Relaxed surfaces of ThNiH3 (Cmcm)

Miller indices refer to the conventional cell with roughly a = 3.8 Å, b = 11.4 Å, c = 4.6 Å. A slab's termination, or an adsorbate's site, needn't be the most stable one. Unless it was free, the lattice is the bulk crystal's, which may come from another functional.

A (021) slab (12 H, 4 Ni and 4 Th atoms), relaxed in RPBE:
20
Lattice="3.8897 0 0 -1.9449 7.4975 0 0 0 22.1635" pbc="T T F"
H 1.945 0.195 7.702
H 1.945 5.89 7.791
Ni 0 6.063 8.241
H 0 2.806 8.553
Th 0 0.403 9.141
Th 1.945 4.084 9.343
H 1.945 1.713 9.698
H 0 4.371 10.66
Ni 0 6.138 10.825
H 1.945 6.07 10.782
Ni 1.945 1.36 11.339
H 0 1.427 11.382
H 1.945 3.126 11.503
H 0 5.785 12.466
Th 0 3.414 12.82
Th 1.945 7.094 13.022
H 1.945 4.692 13.61
Ni 1.945 1.434 13.923
H 0 1.607 14.373
H 0 7.303 14.461

A (021) slab with H added as an adsorbate (25 H, 8 Ni and 8 Th atoms), relaxed in RPBE with the first 20 atoms held:
41
Lattice="1.9449 7.4975 0 -7.7795 0 0 0 0 22.1635" pbc="T T F"
H -5.835 0.195 6.452
H -1.945 0.195 6.452
H -5.835 5.89 6.541
H -1.945 5.89 6.541
Ni -3.89 6.063 6.991
Ni 0 6.063 6.991
H -3.89 2.806 7.303
H 0 2.806 7.303
Th -3.89 0.403 7.891
Th 0 0.403 7.891
Th -5.835 4.084 8.093
Th -1.945 4.084 8.093
H -5.835 1.713 8.448
H -1.945 1.713 8.448
H -3.89 4.371 9.41
H 0 4.371 9.41
H -5.835 6.07 9.532
H -1.945 6.07 9.532
Ni -3.889 6.138 9.575
Ni 0 6.138 9.575
Ni -5.959 1.35 10.081
H -3.635 1.435 10.15
Ni -1.929 1.352 10.107
H -0.141 1.411 10.158
H -5.836 3.112 10.264
H -1.931 3.093 10.288
H -3.9 5.769 11.214
H -0.013 5.792 11.244
Th -3.889 3.41 11.601
Th 0.003 3.422 11.614
Th -1.969 7.101 11.727
Th -5.833 7.037 11.757
H -1.956 4.781 12.124
H -5.831 4.681 12.363
Ni -5.855 1.436 12.696
Ni -1.918 1.495 12.813
H -1.939 3.04 13.048
H -4.25 1.608 13.121
H 0.284 1.57 13.109
H -3.896 7.257 13.152
H -0.008 7.426 13.166

A (021) slab (24 H, 8 Ni and 8 Th atoms), relaxed in RPBE with the first 20 atoms held:
40
Lattice="1.9449 7.4975 0 -7.7795 0 0 0 0 22.1635" pbc="T T F"
H -5.835 0.195 6.452
H -1.945 0.195 6.452
H -5.835 5.89 6.541
H -1.945 5.89 6.541
Ni -3.89 6.063 6.991
Ni 0 6.063 6.991
H -3.89 2.806 7.303
H 0 2.806 7.303
Th -3.89 0.403 7.891
Th 0 0.403 7.891
Th -5.835 4.084 8.093
Th -1.945 4.084 8.093
H -5.835 1.713 8.448
H -1.945 1.713 8.448
H -3.89 4.371 9.41
H 0 4.371 9.41
H -5.835 6.07 9.532
H -1.945 6.07 9.532
Ni -3.889 6.138 9.575
Ni 0 6.138 9.575
Ni -5.948 1.344 10.074
H -3.65 1.413 10.146
Ni -1.942 1.372 10.104
H -0.134 1.415 10.14
H -5.838 3.085 10.248
H -1.935 3.169 10.264
H -3.884 5.783 11.217
H -0.014 5.785 11.221
Th -3.893 3.406 11.566
Th 0.009 3.429 11.574
Th -5.85 7.071 11.78
Th -1.94 7.104 11.783
H -5.825 4.694 12.364
H -1.959 4.678 12.362
Ni -5.836 1.446 12.665
Ni -1.873 1.402 12.676
H -4.228 1.638 13.145
H 0.258 1.614 13.114
H -3.894 7.28 13.152
H -0.006 7.327 13.3
